Relaxed point defects in Ta3Ru5B2 (P4/mbm)

Each is one defect in a periodic cell, named by the atoms that it adds and removes. Nearby atoms may have rearranged, and its site needn't be the most stable one. Unless it was free, the lattice is the bulk crystal's, which may come from another functional.

One interstitial Cl atom (B16ClRu40Ta24), relaxed in r2SCAN with the lattice free:
81
Lattice="9.5061 -0.0324 5.9926 -0.0325 9.4339 5.9926 0.0325 -9.4339 5.9926" pbc="T T T"
B 1.084 3.573 2.993
Ta 2.918 1.463 3.246
Ru 4.091 -2.696 4.487
Ru 2.09 -0.719 4.487
Ru 4.769 -0.035 4.489
Ru 0.663 2.044 4.488
Ru 2.641 4.039 4.469
Ta 1.657 -3.039 5.927
B 1.116 -5.861 5.968
Ta 6.441 -1.716 5.982
B 3.627 -1.179 5.982
Ta 0.022 -0.033 5.978
B 5.921 1.111 5.975
B 1.15 3.573 5.979
Ta 1.669 6.359 6.033
Ta 3.088 1.643 6.073
Ru 0.672 -7.364 7.477
Cl 3.794 -6.762 7.477
Ru 2.47 -5.04 7.477
Ru 6.869 -4.049 7.477
Ru 4.114 -2.665 7.477
Ru 8.858 -2.101 7.477
Ru 2.097 -0.705 7.477
Ru 4.772 -0.031 7.477
Ru 7.431 0.61 7.477
Ru 0.683 2.045 7.477
Ru 5.423 2.623 7.477
Ru 2.666 4.035 7.477
Ru -0.013 4.7 7.477
Ru 4.061 6.756 7.477
Ru 2.073 8.748 7.477
Ta 3.088 1.643 8.881
Ta 7.807 3.013 8.91
Ta 1.669 6.359 8.921
Ta 4.792 -4.732 8.964
B 8.368 -3.617 8.975
Ta 1.657 -3.039 9.027
Ta 6.441 -1.716 8.972
B 3.627 -1.179 8.972
Ta 9.503 -0.059 8.966
Ta 0.022 -0.033 8.976
B 5.921 1.111 8.979
B 1.15 3.573 8.976
Ta 4.735 4.669 8.994
B 8.304 5.821 8.981
B 3.609 8.26 8.963
Ru 7.489 -8.827 10.491
Ru 5.511 -6.814 10.457
Ru 9.52 -4.749 10.475
Ru 6.844 -4.076 10.464
Ru 4.091 -2.696 10.467
Ru 8.845 -2.103 10.465
Ru 2.09 -0.719 10.467
Ru 4.769 -0.035 10.466
Ru 7.456 0.607 10.456
Ru 0.663 2.044 10.466
Ru 5.479 2.62 10.489
Ru 2.641 4.039 10.486
Ru 9.487 4.685 10.472
Ru 6.811 5.358 10.482
Ru 8.812 7.331 10.481
Ta 2.918 1.463 11.708
B 6 1.06 11.95
Ta 7.92 3.001 11.899
Ta 7.839 -6.421 12.037
Ta 4.767 -4.765 11.953
B 8.336 -3.613 11.966
Ta 6.45 -1.699 11.979
B 3.642 -1.174 11.984
Ta 4.759 4.702 11.983
B 8.336 5.817 11.972
Ta 9.47 9.375 11.981
Ru 9.413 -4.748 13.47
Ru 6.801 -4.049 13.47
Ru 8.855 -2.113 13.47
Ru 4.825 -0.015 13.47
Ru 7.534 0.535 13.47
Ru 5.912 2.618 13.47
Ta 6.45 -1.699 14.96
B 6 1.06 14.989
Ta 7.92 3.001 15.04
